Relaxed structures from a DFT study of an adlayer of Cp on Si-terminated Mo3Si(110)

They can include metastable forms and reference structures, such as a clean host or a free molecule. Learned potentials proposed many of the starting structures, and made any amorphous part.

A slab (C35H35Mo48Si24), relaxed in rev-vdW-DF2 with the first 32 atoms held:
142
Lattice="11.9807 0 0 -3.9936 11.2955 0 0 0 25" pbc="T T F"
Si 5.99 0 6
Si 9.984 1.412 6
Si 1.997 2.824 6
Si 5.99 4.236 6
Si -1.997 5.648 6
Si 1.997 7.06 6
Si 5.99 8.472 6
Si -1.997 9.884 6
Mo 0.499 0.706 6.865
Mo 3.494 0.706 6.865
Mo -0.499 3.53 6.865
Mo 8.486 3.53 6.865
Mo 4.493 6.354 6.865
Mo 7.488 6.354 6.865
Mo 0.499 9.178 6.865
Mo 3.494 9.178 6.865
Mo 7.987 0.706 7.729
Mo 5.99 2.118 7.729
Mo 3.994 3.53 7.729
Mo 1.997 4.942 7.729
Mo 0 6.354 7.729
Mo -1.997 7.766 7.729
Mo 7.987 9.178 7.729
Mo 5.99 10.589 7.729
Mo 1.498 2.118 8.594
Mo 10.483 2.118 8.594
Mo 6.489 4.942 8.594
Mo 9.485 4.942 8.594
Mo 2.496 7.766 8.594
Mo 5.491 7.766 8.594
Mo -1.498 10.589 8.594
Mo 1.498 10.589 8.594
Si 0 0 9.441
Si 3.975 1.418 9.433
Si 7.977 2.828 9.445
Si 0.002 4.216 9.44
Si 4.003 5.641 9.438
Si 7.99 7.07 9.429
Si 0.012 8.472 9.429
Si 3.991 9.889 9.449
Mo 9.439 0.662 10.341
Mo 6.515 0.769 10.333
Mo 5.424 3.46 10.328
Mo 1.483 6.227 10.287
Mo -1.419 6.408 10.304
Mo -2.522 9.124 10.326
Mo 6.522 9.229 10.332
Mo 2.543 3.609 10.365
Mo -0.041 2.115 11.147
Mo 9.983 3.543 11.144
Mo 8.016 4.979 11.091
Mo 5.978 6.361 11.149
Mo 1.972 9.158 11.097
Mo 0.001 10.612 11.143
Mo 1.987 0.705 11.159
Mo 3.989 7.742 11.154
Mo 7.583 2.181 12.029
Mo 8.442 7.741 12.003
Mo -0.461 7.834 12.005
Mo 4.434 10.496 12.018
Mo 7.524 10.646 12.009
Mo 4.43 2.022 12.109
Mo 0.364 4.859 12.156
Mo 3.6 4.974 12.255
Si 1.946 6.972 12.611
Si 1.877 2.836 12.729
Si 6.115 4.237 12.672
Si 6.011 0.01 12.807
Si -2.026 5.737 12.76
Si -2.053 9.893 12.834
Si 9.942 1.405 12.884
Si 5.959 8.554 12.853
H 4.581 2.475 14.019
C 3.683 3.211 14.015
H 7.773 3.102 14.141
H 3.69 9.879 14.093
H 0.154 3.803 14.444
C 6.877 3.707 14.473
C -0.251 4.814 14.509
H 7.805 5.766 14.491
H 1.443 8.514 14.512
H -0.591 9.098 14.505
C 2.737 10.386 14.453
C 3.905 4.513 14.618
H 4.831 5.09 14.577
C 2.445 2.688 14.673
H 9.609 4.162 14.734
C -1.694 5.012 14.701
H 6.594 7.249 14.738
C -1.383 9.854 14.693
H 0.349 0.349 14.796
H 4.034 0.32 14.827
C 10.227 1.241 14.842
H 2.318 1.61 14.802
C 5.917 8.124 14.755
H 9.698 0.263 14.919
H 3.951 7.007 15.005
C 7.276 5.011 15.064
C 0.376 5.909 15.149
C 1.855 9.355 15.061
H 1.442 6.096 15.174
C 11.613 0.981 15.321
C -0.754 11.047 15.306
C 4.655 7.718 15.426
H 7.702 0.841 15.513
H 7.375 9.731 15.458
H 5.799 2.009 15.555
C 6.182 3.024 15.592
C -1.839 6.148 15.557
H -2.937 8.494 15.632
C 3.046 11.287 15.586
C 3.026 4.643 15.728
C 6.469 9.173 15.655
C 2.161 3.579 15.768
C -0.59 6.718 15.771
C -2.297 9.359 15.75
C 9.657 2.127 15.904
H 8.643 2.518 15.939
H 9.197 6.519 15.942
C 6.826 5.086 16.349
H -0.399 7.635 16.322
H 3.068 5.466 16.441
C 1.652 9.659 16.37
C -0.197 1.565 16.536
H 1.366 3.433 16.492
C 4.545 8.384 16.606
C -1.233 11.208 16.57
C 6.181 3.836 16.687
C 5.661 9.303 16.741
C 2.388 10.862 16.698
C -2.2 10.159 16.845
C 10.577 2.286 16.892
H 6.905 5.954 17.006
H 1.022 9.108 17.068
H 0.688 1.482 17.163
H 3.062 0.694 17.269
H 3.732 8.285 17.322
H 5.807 10.002 17.566
H 6.402 0.049 17.676
H 5.733 3.599 17.652
H 10.428 2.851 17.813
H -2.773 10.054 17.767

A slab (C35H35Mo48Si24), relaxed in rev-vdW-DF2 with the first 32 atoms held:
142
Lattice="11.9807 0 0 -3.9936 11.2955 0 0 0 25" pbc="T T F"
Si 5.99 0 6
Si 9.984 1.412 6
Si 1.997 2.824 6
Si 5.99 4.236 6
Si -1.997 5.648 6
Si 1.997 7.06 6
Si 5.99 8.472 6
Si -1.997 9.884 6
Mo 0.499 0.706 6.865
Mo 3.494 0.706 6.865
Mo -0.499 3.53 6.865
Mo 8.486 3.53 6.865
Mo 4.493 6.354 6.865
Mo 7.488 6.354 6.865
Mo 0.499 9.178 6.865
Mo 3.494 9.178 6.865
Mo 7.987 0.706 7.729
Mo 5.99 2.118 7.729
Mo 3.994 3.53 7.729
Mo 1.997 4.942 7.729
Mo 0 6.354 7.729
Mo -1.997 7.766 7.729
Mo 7.987 9.178 7.729
Mo 5.99 10.589 7.729
Mo 1.498 2.118 8.594
Mo 10.483 2.118 8.594
Mo 6.489 4.942 8.594
Mo 9.485 4.942 8.594
Mo 2.496 7.766 8.594
Mo 5.491 7.766 8.594
Mo -1.498 10.589 8.594
Mo 1.498 10.589 8.594
Si 11.978 0.001 9.444
Si 3.982 1.422 9.433
Si 7.976 2.828 9.437
Si -0.005 4.219 9.433
Si 4.006 5.658 9.448
Si 0.006 8.46 9.429
Si 7.984 7.061 9.452
Si 3.999 9.876 9.456
Mo 9.457 0.647 10.337
Mo 6.545 0.758 10.314
Mo 5.415 3.48 10.333
Mo 2.532 3.644 10.31
Mo 1.479 6.236 10.295
Mo -1.43 6.401 10.321
Mo -2.52 9.122 10.327
Mo 6.526 9.219 10.349
Mo 1.995 0.704 11.127
Mo -0.008 2.13 11.139
Mo 9.971 3.518 11.123
Mo 7.981 4.957 11.103
Mo 1.975 9.153 11.095
Mo 0.004 10.597 11.106
Mo 5.98 6.346 11.191
Mo 3.99 7.737 11.181
Mo 4.427 2.015 12.018
Mo 7.568 2.167 11.997
Mo -0.476 7.835 12.016
Mo 8.473 7.759 12.033
Mo 4.46 10.488 12.029
Mo 7.555 10.649 12.014
Mo 0.38 4.821 12.135
Mo 3.587 5.088 12.294
Si 2.06 2.9 12.645
Si 1.895 6.993 12.644
Si 5.999 0.037 12.755
Si 5.974 4.147 12.775
Si 9.921 5.688 12.755
Si 9.956 1.402 12.874
Si 5.993 8.56 12.907
Si -2.013 9.911 12.869
H 3.695 9.977 14.017
H 7.715 3.282 14.214
H -0.31 3.427 14.154
H 3.596 1.119 14.271
H -0.165 9.769 14.31
C -0.497 4.479 14.368
C 2.749 10.504 14.382
C 6.803 3.853 14.541
H 4.818 5.201 14.511
H 0.571 0.568 14.59
C 10.147 5.032 14.64
C 3.715 5.188 14.621
H 1.518 8.597 14.647
C -1.118 10.271 14.606
H 7.675 5.945 14.667
C 10.374 1.243 14.827
H 9.313 4.36 14.826
H 9.919 0.238 14.948
H 1.494 5.194 14.899
C 0.434 5.366 14.901
H 5.827 7.127 14.909
H 8.358 8.104 14.868
C 6.077 8.198 14.862
C 3.263 0.364 14.985
H 3.562 7.408 14.965
C -0.151 1.168 15.143
C 1.935 9.488 15.109
H 7.744 1.034 15.244
C 7.171 5.139 15.192
H 3.419 3.053 15.331
C 7.455 8.52 15.316
C 7.127 0.169 15.44
C 3.367 6.418 15.351
H 5.679 2.112 15.485
C 3.307 4.112 15.541
C -1.608 6.184 15.488
C 6.106 3.101 15.615
C -0.255 6.427 15.57
H 4.145 8.984 15.807
C 5.226 9.023 15.757
C 9.837 2.149 15.888
H 9.569 6.763 15.936
C -1.498 9.665 15.907
H 8.795 2.433 16.021
H -1.82 8.639 16.026
H 0.223 7.264 16.075
C 0.109 1.925 16.245
C 3.181 0.508 16.334
C 7.399 9.451 16.313
C 1.858 9.846 16.421
C 6.749 5.122 16.487
C 2.881 6.098 16.595
C 6.015 9.747 16.596
C 2.592 11.08 16.625
H 1.086 2.061 16.704
C 10.853 2.521 16.712
C 2.821 4.663 16.704
C 6.114 3.846 16.754
H 8.244 9.913 16.812
H 3.449 1.4 16.902
C -1.295 10.564 16.907
H 6.836 5.947 17.195
H 1.319 9.304 17.197
H 2.567 6.806 17.363
H 5.666 10.438 17.364
H 6.677 0.315 17.573
H 10.761 3.175 17.58
H 2.443 4.114 17.567
H 5.66 3.565 17.704
H -1.459 10.387 17.971

A slab (C35H35Mo48Si24), relaxed in rev-vdW-DF2 with the first 32 atoms held:
142
Lattice="11.9807 0 0 -3.9936 11.2955 0 0 0 25" pbc="T T F"
Si 5.99 0 6
Si 9.984 1.412 6
Si 1.997 2.824 6
Si 5.99 4.236 6
Si -1.997 5.648 6
Si 1.997 7.06 6
Si 5.99 8.472 6
Si -1.997 9.884 6
Mo 0.499 0.706 6.865
Mo 3.494 0.706 6.865
Mo -0.499 3.53 6.865
Mo 8.486 3.53 6.865
Mo 4.493 6.354 6.865
Mo 7.488 6.354 6.865
Mo 0.499 9.178 6.865
Mo 3.494 9.178 6.865
Mo 7.987 0.706 7.729
Mo 5.99 2.118 7.729
Mo 3.994 3.53 7.729
Mo 1.997 4.942 7.729
Mo 0 6.354 7.729
Mo -1.997 7.766 7.729
Mo 7.987 9.178 7.729
Mo 5.99 10.589 7.729
Mo 1.498 2.118 8.594
Mo 10.483 2.118 8.594
Mo 6.489 4.942 8.594
Mo 9.485 4.942 8.594
Mo 2.496 7.766 8.594
Mo 5.491 7.766 8.594
Mo -1.498 10.589 8.594
Mo 1.498 10.589 8.594
Si 11.97 0 9.444
Si 7.977 2.826 9.432
Si 0.012 4.244 9.449
Si 7.985 7.071 9.44
Si 0.008 8.481 9.432
Si 3.979 9.888 9.442
Si 4.009 1.413 9.45
Si 4.001 5.646 9.451
Mo 9.412 0.646 10.31
Mo 6.557 0.77 10.336
Mo 5.464 3.452 10.343
Mo 2.536 3.584 10.321
Mo 1.476 6.29 10.329
Mo -1.431 6.409 10.291
Mo -2.548 9.12 10.325
Mo 6.497 9.257 10.335
Mo 1.991 0.705 11.114
Mo 0.009 2.12 11.126
Mo 9.97 3.519 11.105
Mo 7.997 4.95 11.129
Mo 5.984 6.363 11.135
Mo 3.998 7.775 11.133
Mo 1.999 9.158 11.135
Mo -0.01 10.586 11.142
Mo 3.537 4.979 12.039
Mo 8.429 7.697 11.995
Mo -0.442 7.828 11.997
Mo 7.521 10.651 12.046
Mo 4.427 2.022 12.058
Mo 7.601 2.249 12.144
Mo 0.441 4.824 12.096
Mo 4.432 10.459 12.139
Si 5.965 0.029 12.73
Si 9.957 1.338 12.663
Si -1.974 5.749 12.721
Si 2.027 2.873 12.83
Si 5.996 4.277 12.771
Si 1.908 7 12.843
Si -1.988 9.888 12.784
Si 6.038 8.501 12.864
H -0.308 3.402 13.96
H 4.182 9.567 14.002
H 7.089 1.699 14.193
H 1.471 1.047 14.288
H 4.132 1.17 14.304
C -0.507 4.405 14.344
H 3.481 7.874 14.285
H 9.262 4.209 14.438
H 4.105 5.275 14.383
H 5.509 6.766 14.382
H 8.136 6.839 14.413
H 1.568 9.67 14.351
C 10.1 4.899 14.524
C 3.658 10.392 14.538
C 2.007 1.946 14.626
C 7.273 2.7 14.633
C 2.759 7.12 14.647
C 2.191 10.534 14.615
C 6.241 3.764 14.703
C 6.051 7.665 14.708
H -2.415 8.648 14.699
C -2.282 9.746 14.727
H 7.472 10.294 14.699
H 5.214 3.376 14.818
C 3.444 1.768 14.921
C 3.504 5.902 15.055
C 7.454 7.386 15.071
C 0.325 5.168 15.166
C -3.539 10.389 15.197
H 1.395 5.029 15.264
C -1.797 5.882 15.571
C 8.163 2.892 15.675
C 4.215 11 15.651
C 6.639 4.586 15.846
H -0.282 9.68 15.795
C -1.306 10.045 15.795
H 9.032 2.272 15.892
C 1.46 2.529 15.856
C -0.477 6.081 15.908
C 2.165 7.596 15.923
C 5.483 8.261 15.937
H 5.282 11.074 15.856
C 1.95 11.19 15.891
H 0.405 2.698 16.046
H 9.335 6.375 16.015
H 1.557 8.488 16.035
H 4.44 8.495 16.098
C 3.716 2.31 16.155
H 6.096 5.456 16.205
H 4.963 0.12 16.296
C 7.695 7.855 16.333
C 7.757 4.036 16.429
C 3.4 5.731 16.403
C -3.312 10.966 16.41
C 7.152 0.165 16.493
H 4.688 2.354 16.646
H -0.116 6.802 16.632
C 2.48 2.749 16.742
C -1.932 10.74 16.788
C 2.571 6.786 16.94
H 8.644 7.881 16.869
C 6.464 8.371 16.876
H -0.055 0.192 17.022
H 3.876 4.949 16.989
H 8.274 4.421 17.308
H 7.286 0.67 17.45
H 2.374 3.163 17.745
H -1.48 11.079 17.72
H 6.345 8.77 17.884
H 2.325 6.91 17.995

A slab (C40H40Mo48Si24), relaxed in rev-vdW-DF2 with the first 32 atoms held:
152
Lattice="11.9807 0 0 -3.9936 11.2955 0 0 0 25" pbc="T T F"
Si 5.99 0 6
Si 9.984 1.412 6
Si 1.997 2.824 6
Si 5.99 4.236 6
Si -1.997 5.648 6
Si 1.997 7.06 6
Si 5.99 8.472 6
Si -1.997 9.884 6
Mo 0.499 0.706 6.865
Mo 3.494 0.706 6.865
Mo -0.499 3.53 6.865
Mo 8.486 3.53 6.865
Mo 4.493 6.354 6.865
Mo 7.488 6.354 6.865
Mo 0.499 9.178 6.865
Mo 3.494 9.178 6.865
Mo 7.987 0.706 7.729
Mo 5.99 2.118 7.729
Mo 3.994 3.53 7.729
Mo 1.997 4.942 7.729
Mo 0 6.354 7.729
Mo -1.997 7.766 7.729
Mo 7.987 9.178 7.729
Mo 5.99 10.589 7.729
Mo 1.498 2.118 8.594
Mo 10.483 2.118 8.594
Mo 6.489 4.942 8.594
Mo 9.485 4.942 8.594
Mo 2.496 7.766 8.594
Mo 5.491 7.766 8.594
Mo -1.498 10.589 8.594
Mo 1.498 10.589 8.594
Si 11.974 0.009 9.447
Si 3.991 1.409 9.431
Si 7.996 2.816 9.445
Si 3.986 5.649 9.431
Si 7.994 7.074 9.441
Si -0.005 8.473 9.442
Si 0.005 4.24 9.457
Si 4.001 9.896 9.454
Mo 6.54 0.755 10.316
Mo 5.471 3.46 10.299
Mo 2.543 3.584 10.314
Mo 1.458 6.3 10.344
Mo -1.455 6.402 10.321
Mo -2.534 9.114 10.345
Mo 6.528 9.238 10.32
Mo 9.444 0.649 10.367
Mo 1.983 0.692 11.115
Mo 9.977 3.518 11.143
Mo 7.99 4.945 11.107
Mo 5.984 6.342 11.09
Mo 3.989 7.77 11.124
Mo 1.985 9.168 11.124
Mo -0.002 10.597 11.115
Mo 0.009 2.127 11.16
Mo 4.474 2.068 11.981
Mo 0.465 4.874 12.046
Mo 3.547 5.019 11.996
Mo 8.442 7.668 12.035
Mo -0.443 7.811 12.022
Mo 7.547 10.639 12.032
Mo 7.543 2.176 12.053
Mo 4.421 10.486 12.078
Si 5.967 0.107 12.788
Si 2.054 2.903 12.781
Si 5.9 4.215 12.776
Si -1.995 5.687 12.815
Si 5.983 8.518 12.781
Si -1.961 9.889 12.82
Si 10.027 1.403 12.857
Si 2.024 7.084 12.854
H 5.595 6.658 14.139
H 3.852 9.411 14.133
H 2.409 1.043 14.165
H 8.134 2.588 14.207
H 1.206 9.681 14.198
H 9.636 3.892 14.27
H 0.276 4.231 14.323
H 7.435 5.13 14.259
H 8.283 7.033 14.266
C 2.385 2.091 14.527
C 6.057 7.581 14.525
C 1.879 10.492 14.525
C 6.709 4.353 14.55
C 10.067 4.838 14.63
H -1.113 7.418 14.687
H 6.952 10.228 14.653
H 8.988 0.673 14.795
C 10.046 1.032 14.819
C 7.38 3.07 14.847
H 3.042 4.72 14.754
H 1.003 6.43 14.798
C 2.06 6.797 14.809
H -3.004 9.265 14.77
C -1.929 9.56 14.764
C 3.291 10.119 14.759
H 4.632 2.311 14.933
C 7.488 7.485 14.881
C -0.479 4.708 14.963
H 0.239 2.147 15.234
C -1.179 8.36 15.233
C 6.845 11.139 15.247
C 3.613 2.368 15.318
C 2.849 5.637 15.313
C 1.282 2.271 15.492
C 6.04 4.709 15.817
C 5.417 8.048 15.759
C 1.457 11.138 15.767
H 1.702 0.181 15.941
C 9.454 5.29 15.899
H 4.35 8.155 15.884
C -1.823 10.502 15.9
H 4.453 0.216 15.952
C 10.109 1.927 16.011
H 5.477 5.617 15.982
C 2.049 7.732 15.962
H 1.536 8.681 15.985
C 3.654 10.56 16.014
C 7.138 2.732 16.149
H 9.657 2.906 16.096
H 8.395 5.419 16.079
C 7.66 7.913 16.172
C -0.272 5.101 16.256
C -0.789 8.563 16.525
H 4.637 10.452 16.47
C 3.245 2.611 16.607
C 3.149 5.844 16.627
C 2.507 11.136 16.647
C 7.21 11.288 16.552
H 7.565 1.889 16.674
C 1.802 2.576 16.71
H 8.61 7.968 16.702
C 6.367 8.225 16.722
C 6.325 3.757 16.75
H 0.685 5.111 16.772
C -1.548 5.435 16.838
C -1.191 9.883 16.938
C 10.734 1.269 17.027
C 2.636 7.129 17.033
H 7.754 10.56 17.149
H -0.286 7.836 17.157
H 3.663 5.142 17.28
H 3.925 2.8 17.436
H 1.233 2.758 17.622
H 6.475 0.22 17.669
H 6.185 8.544 17.749
H 6.022 3.775 17.798
H -1.704 5.735 17.875
H -1.026 10.312 17.927
H 10.872 1.655 18.038
H 2.716 7.553 18.036

A slab (C40H40Mo48Si24), relaxed in rev-vdW-DF2 with the first 32 atoms held:
152
Lattice="11.9807 0 0 -3.9936 11.2955 0 0 0 25" pbc="T T F"
Si 5.99 0 6
Si 9.984 1.412 6
Si 1.997 2.824 6
Si 5.99 4.236 6
Si -1.997 5.648 6
Si 1.997 7.06 6
Si 5.99 8.472 6
Si -1.997 9.884 6
Mo 0.499 0.706 6.865
Mo 3.494 0.706 6.865
Mo -0.499 3.53 6.865
Mo 8.486 3.53 6.865
Mo 4.493 6.354 6.865
Mo 7.488 6.354 6.865
Mo 0.499 9.178 6.865
Mo 3.494 9.178 6.865
Mo 7.987 0.706 7.729
Mo 5.99 2.118 7.729
Mo 3.994 3.53 7.729
Mo 1.997 4.942 7.729
Mo 0 6.354 7.729
Mo -1.997 7.766 7.729
Mo 7.987 9.178 7.729
Mo 5.99 10.589 7.729
Mo 1.498 2.118 8.594
Mo 10.483 2.118 8.594
Mo 6.489 4.942 8.594
Mo 9.485 4.942 8.594
Mo 2.496 7.766 8.594
Mo 5.491 7.766 8.594
Mo -1.498 10.589 8.594
Mo 1.498 10.589 8.594
Si 0.003 0.001 9.431
Si 3.997 1.425 9.447
Si 7.984 2.827 9.441
Si 3.978 5.651 9.445
Si 7.99 7.065 9.446
Si 0.007 8.47 9.445
Si 4.001 9.893 9.444
Si 0.003 4.251 9.453
Mo 9.456 0.65 10.331
Mo 6.536 0.76 10.316
Mo 5.445 3.47 10.338
Mo 2.532 3.592 10.328
Mo -1.463 6.417 10.32
Mo -2.523 9.107 10.314
Mo 6.548 9.23 10.303
Mo 1.443 6.287 10.366
Mo 1.99 0.684 11.1
Mo -0.003 2.116 11.125
Mo 9.975 3.521 11.128
Mo 7.986 4.942 11.116
Mo 5.974 6.327 11.112
Mo 4.01 7.778 11.119
Mo 1.996 9.182 11.127
Mo 0.007 10.6 11.117
Mo 7.552 2.167 12.018
Mo 4.472 10.542 12.024
Mo 7.529 10.653 12.019
Mo 4.466 2.021 12.056
Mo 0.407 4.787 12.107
Mo 3.575 4.99 12.066
Mo 8.386 7.654 12.087
Mo -0.433 7.838 12.065
Si 6.021 0.038 12.808
Si 1.997 2.83 12.768
Si 6.026 4.223 12.828
Si -1.975 5.758 12.783
Si 2.065 7.089 12.769
Si 5.997 8.554 12.758
Si -2.086 9.842 12.779
Si 10.011 1.434 12.853
H 7.61 6.242 13.766
H -0.181 3.639 13.974
H 0.304 8.289 14.135
H 1.657 0.991 14.168
H 4.348 1.358 14.231
H -0.543 10.773 14.224
H 9.229 4.079 14.257
C 7.391 7.198 14.265
H 1.782 9.547 14.259
H 4.397 9.927 14.349
H 5.154 6.929 14.379
C 2.127 1.917 14.537
H 2.91 4.527 14.475
C 5.993 7.615 14.549
C -0.59 4.465 14.583
C 9.957 4.848 14.561
C -1.213 9.957 14.552
C 2.193 10.497 14.632
H 6.792 1.741 14.685
C 2.231 6.705 14.704
H 9.076 0.815 14.838
C 10.119 1.222 14.824
C 6.179 3.946 14.79
H 1.159 6.42 14.796
C -0.438 8.729 14.821
H 7.212 10.511 14.761
C 3.569 1.834 14.851
H 5.086 3.734 14.85
C 3.019 5.476 15.01
C 3.624 10.374 14.988
C 6.837 2.682 15.232
H -2.688 7.74 15.243
C 8.21 7.798 15.227
C 10.96 0.108 15.336
C 1.52 2.394 15.781
C -0.054 4.896 15.791
C 6.072 8.343 15.792
H 0.457 2.51 15.929
C 6.433 4.872 15.92
C 9.72 5.45 15.868
C 2.522 7.597 15.851
C -1.822 10.288 15.853
C 1.555 10.925 15.894
C 10.086 2.172 15.966
H 9.543 3.101 15.985
H 6.089 5.895 15.984
H 2.09 8.576 16.015
H -2.434 11.163 16.034
C 3.772 2.274 16.135
H 0.975 4.768 16.113
C -0.554 8.407 16.146
H 0.493 11.057 16.05
C 3.594 5.617 16.243
H 8.751 5.758 16.231
C 7.395 8.452 16.178
H 5.212 8.738 16.32
C 3.802 10.758 16.29
C 7.289 2.838 16.51
C 11.256 0.338 16.649
H 4.734 2.324 16.644
C -1.089 5.458 16.585
C 2.495 2.592 16.716
H -0.031 7.607 16.656
H 4.143 4.852 16.783
C 3.294 6.925 16.756
C -1.408 9.378 16.783
H 4.752 10.805 16.823
C 7.038 4.19 16.935
C 2.511 11.068 16.855
C 10.696 1.607 17.043
H 7.743 2.067 17.124
H 7.761 8.976 17.055
H 7.824 10.984 17.316
H -0.97 5.817 17.607
H 2.342 2.931 17.742
H 3.606 7.305 17.73
H -1.651 9.388 17.846
H 6.327 0.066 17.89
H 7.282 4.597 17.917
H 10.766 2.048 18.039

A slab (C40H40Mo48Si24), relaxed in rev-vdW-DF2 with the first 32 atoms held:
152
Lattice="11.9807 0 0 -3.9936 11.2955 0 0 0 25" pbc="T T F"
Si 5.99 0 6
Si 9.984 1.412 6
Si 1.997 2.824 6
Si 5.99 4.236 6
Si -1.997 5.648 6
Si 1.997 7.06 6
Si 5.99 8.472 6
Si -1.997 9.884 6
Mo 0.499 0.706 6.865
Mo 3.494 0.706 6.865
Mo -0.499 3.53 6.865
Mo 8.486 3.53 6.865
Mo 4.493 6.354 6.865
Mo 7.488 6.354 6.865
Mo 0.499 9.178 6.865
Mo 3.494 9.178 6.865
Mo 7.987 0.706 7.729
Mo 5.99 2.118 7.729
Mo 3.994 3.53 7.729
Mo 1.997 4.942 7.729
Mo 0 6.354 7.729
Mo -1.997 7.766 7.729
Mo 7.987 9.178 7.729
Mo 5.99 10.589 7.729
Mo 1.498 2.118 8.594
Mo 10.483 2.118 8.594
Mo 6.489 4.942 8.594
Mo 9.485 4.942 8.594
Mo 2.496 7.766 8.594
Mo 5.491 7.766 8.594
Mo -1.498 10.589 8.594
Mo 1.498 10.589 8.594
Si 0 0 9.428
Si 7.982 2.819 9.431
Si 0.023 4.261 9.436
Si 3.979 5.646 9.434
Si 4.004 9.867 9.425
Si 4 1.412 9.461
Si 7.986 7.08 9.451
Si 0 8.48 9.452
Mo 9.457 0.618 10.307
Mo 6.551 0.733 10.323
Mo 5.449 3.46 10.335
Mo 2.534 3.579 10.317
Mo -1.469 6.432 10.315
Mo 1.451 6.289 10.363
Mo -2.562 9.135 10.354
Mo 6.559 9.252 10.352
Mo 9.981 3.585 11.05
Mo 1.984 0.677 11.143
Mo 0.013 2.12 11.127
Mo 7.979 4.952 11.12
Mo 5.973 6.314 11.106
Mo 3.981 7.77 11.107
Mo 1.996 9.192 11.137
Mo -0.003 10.594 11.137
Mo 7.485 2.202 11.999
Mo 3.564 4.983 12.046
Mo -0.458 7.82 12.044
Mo 4.46 2.021 12.069
Mo 0.41 4.783 12.088
Mo 8.409 7.637 12.112
Mo 4.52 10.495 12.104
Mo 7.544 10.785 12.175
Si 9.968 1.626 12.629
Si 5.922 8.362 12.698
Si 2.027 2.859 12.796
Si 6.011 4.243 12.844
Si -1.965 5.715 12.795
Si 2.033 7.106 12.775
Si 2.04 11.292 12.839
Si -2.086 9.845 12.861
H -0.162 3.52 13.922
H 7.88 6.443 13.88
C 5.921 11.163 13.899
H 4.995 10.505 14.025
H 4.288 1.356 14.196
H 1.616 1.078 14.26
H 9.25 3.954 14.289
H 5.318 6.777 14.326
H 1.351 9.576 14.341
H -0.458 10.597 14.278
H 3.127 4.609 14.4
H -0.156 7.885 14.376
H 3.878 9.178 14.431
C 9.627 1.229 14.492
C -0.551 4.356 14.525
C 7.487 7.304 14.459
C 7.137 10.701 14.536
H 6.74 1.825 14.629
C 2.116 1.988 14.63
C 9.992 4.719 14.559
C 6.035 7.577 14.575
H 7.441 9.668 14.613
H 8.586 1.448 14.699
H 1.157 6.281 14.72
C 2.195 6.685 14.699
C -1.227 9.906 14.674
C 2.003 10.383 14.701
C 6.174 4.007 14.835
C 3.571 1.885 14.852
H 5.084 3.804 14.887
C 3.089 5.532 14.995
C 3.377 9.955 15.008
C -0.619 8.612 15.06
C 6.875 2.751 15.188
C 11.43 0.341 15.59
C 10.578 1.408 15.562
C 8.111 7.838 15.581
C 0.023 4.804 15.713
H 9.182 7.856 15.747
C 1.609 2.456 15.929
C 9.801 5.341 15.858
C 2.293 7.522 15.92
C 5.878 8.182 15.884
C 1.559 11.037 15.939
H 1.067 4.716 15.993
C 6.486 4.896 15.976
C -1.682 10.46 15.972
H 4.545 0.073 16.137
H 1.971 0.179 16.117
C 3.875 2.337 16.113
H 6.106 5.897 16.119
H 1.741 8.434 16.098
H 0.566 2.565 16.173
H 8.851 5.692 16.227
C 3.756 10.488 16.22
H 0.199 0.163 16.35
H 10.548 2.247 16.257
C 3.563 5.653 16.272
H 4.92 8.412 16.33
C 7.494 2.888 16.397
C -0.701 8.451 16.412
C -0.986 5.356 16.541
C 7.116 8.334 16.472
H 4.867 2.38 16.558
H 4.736 10.416 16.688
C 2.651 2.658 16.788
H 4.171 4.929 16.803
C 3.065 6.876 16.842
C 2.609 11.121 16.81
H 8.062 2.12 16.92
C 7.219 4.208 16.901
H -0.306 7.618 16.98
C -1.353 9.605 16.978
H 7.316 8.786 17.444
H -0.832 5.723 17.554
H 6.576 0.283 17.799
H 2.574 2.997 17.821
H 7.547 4.594 17.867
H 3.26 7.219 17.859
H -1.493 9.787 18.044
